Relaxed surfaces of ScMnNi2 (P4/mmm)

Miller indices refer to the conventional cell with roughly a = 4.1 Å, c = 3.3 Å. A slab's termination, or an adsorbate's site, needn't be the most stable one. Unless it was free, the lattice is the bulk crystal's, which may come from another functional.

A (111) slab (5 Mn, 10 Ni and 5 Sc atoms, net moment 21.8 μB), relaxed in r2SCAN:
20
Lattice="5.2534 0 0 2.0456 4.8388 0 0 0 23.5929" pbc="T T F"
Sc 7.143 4.736 7.206
Mn 3.487 2.312 7.546
Ni 6.147 2.285 7.649
Ni 4.498 4.772 7.649
Mn 1.569 1.04 9.64
Ni 4.275 1.023 9.593
Ni 2.607 3.539 9.593
Sc 5.245 3.477 9.621
Sc 3.208 2.127 11.796
Ni 5.835 2.127 11.796
Ni 4.231 4.546 11.796
Mn 6.857 4.546 11.796
Ni 3.809 0.714 14
Sc 1.17 0.776 13.972
Ni 2.141 3.23 14
Mn 4.847 3.213 13.953
Ni 5.522 1.968 15.944
Ni 3.963 4.32 15.944
Mn 2.928 1.941 16.047
Sc 6.571 4.356 16.387

A (100) slab (3 Mn, 6 Ni and 3 Sc atoms, net moment 12.9 μB), relaxed in r2SCAN with the first 4 atoms held:
12
Lattice="3.2782 0 0 0 4.1051 0 0 0 25.1628" pbc="T T F"
Sc 0 0 11.555
Ni 1.639 2.053 11.555
Ni 1.639 0 13.608
Mn 0 2.053 13.608
Sc 0 0 7.289
Ni 1.639 2.053 7.765
Ni 1.639 0 9.472
Mn 0 2.053 9.532
Sc 0 0 15.69
Ni 1.639 2.053 15.651
Ni 1.639 0 17.563
Mn 0 2.053 17.765

A (101) slab (10 Mn, 20 Ni and 10 Sc atoms, net moment 42.7 μB), relaxed in r2SCAN:
40
Lattice="5.2534 0 0 0 8.2102 0 0 0 27.7082" pbc="T T F"
Mn 1.932 6.158 7.69
Ni 4.52 6.158 7.891
Sc 0.135 0.168 8.565
Sc 0.135 3.937 8.565
Ni 2.776 4.166 8.962
Ni 2.776 8.149 8.962
Mn 3.677 2.053 10.026
Ni 0.905 6.158 9.969
Ni 1.062 2.053 10.097
Mn 3.689 6.158 10.088
Ni 4.652 0.012 11.221
Ni 4.652 4.093 11.221
Sc 2.011 4.154 11.296
Sc 2.011 8.162 11.296
Mn 0.413 2.053 12.551
Ni 3.027 2.053 12.557
Mn 0.404 6.158 12.56
Ni 3.052 6.158 12.643
Ni 1.465 0 13.854
Sc 4.091 0 13.854
Ni 1.465 4.105 13.854
Sc 4.091 4.105 13.854
Mn 2.525 2.053 15.148
Ni 5.131 2.053 15.066
Mn 2.516 6.158 15.157
Ni 5.156 6.158 15.151
Sc 0.918 0.049 16.412
Sc 0.918 4.056 16.412
Ni 3.531 4.117 16.487
Ni 3.531 8.198 16.487
Mn 4.493 2.053 17.62
Ni 1.867 6.158 17.611
Ni 2.024 2.053 17.74
Mn 4.505 6.158 17.683
Ni 0.153 0.061 18.746
Ni 0.153 4.044 18.746
Sc 2.794 4.273 19.143
Sc 2.794 8.042 19.143
Ni 3.663 2.053 19.818
Mn 0.997 2.053 20.018

A (211) slab (14 Mn, 28 Ni and 14 Sc atoms, net moment 62.1 μB), relaxed in r2SCAN:
56
Lattice="5.2534 0 0 2.3243 13.1301 0 0 0 26.1125" pbc="T T F"
Mn 3.915 13.033 7.608
Ni 6.557 12.852 7.761
Sc 2.257 10.551 8.027
Sc 1.268 4.082 8.199
Ni 4.858 10.679 8.448
Ni 3.889 3.674 8.603
Mn 4.99 1.639 9.044
Ni 2.318 1.798 9.118
Mn 5.854 8.377 9.09
Ni 3.253 8.472 9.199
Sc 4.173 6.016 9.53
Ni 1.557 6.006 9.939
Ni 2.935 12.458 9.887
Sc 5.574 12.559 9.919
Ni 5.397 3.762 10.618
Ni 6.635 10.278 10.635
Mn 2.703 3.792 10.709
Mn 3.936 10.275 10.677
Ni 4.957 7.914 11.437
Sc 2.329 7.979 11.437
Sc 1.202 1.434 11.468
Ni 3.839 1.467 11.46
Ni 3.357 5.711 12.218
Mn 5.909 5.714 12.234
Ni 4.512 12.274 12.282
Mn 7.148 12.287 12.29
Ni 1.743 3.43 13.056
Sc 4.37 3.43 13.056
Ni 2.905 9.995 13.056
Sc 5.532 9.995 13.056
Mn 3.916 7.703 13.822
Ni 6.553 7.717 13.83
Mn 2.831 1.147 13.879
Ni 5.383 1.15 13.895
Sc 2.285 5.427 14.645
Ni 4.901 5.393 14.652
Sc 3.482 12.012 14.676
Ni 6.107 12.076 14.675
Mn 0.784 3.069 15.404
Mn 1.874 9.716 15.436
Ni 3.343 3.099 15.495
Ni 4.429 9.713 15.478
Ni 1.93 0.854 16.173
Sc 5.491 7.431 16.193
Ni 2.876 7.533 16.226
Sc 4.567 0.844 16.582
Ni 2.558 11.519 16.914
Ni 1.168 5.063 16.995
Mn 5.21 11.614 17.022
Mn 3.75 5.221 17.068
Ni 4.851 3.187 17.509
Ni 6.206 9.312 17.665
Sc 2.219 2.779 17.913
Sc 3.554 9.44 18.086
Ni 4.507 7.138 18.352
Mn 1.896 6.958 18.505
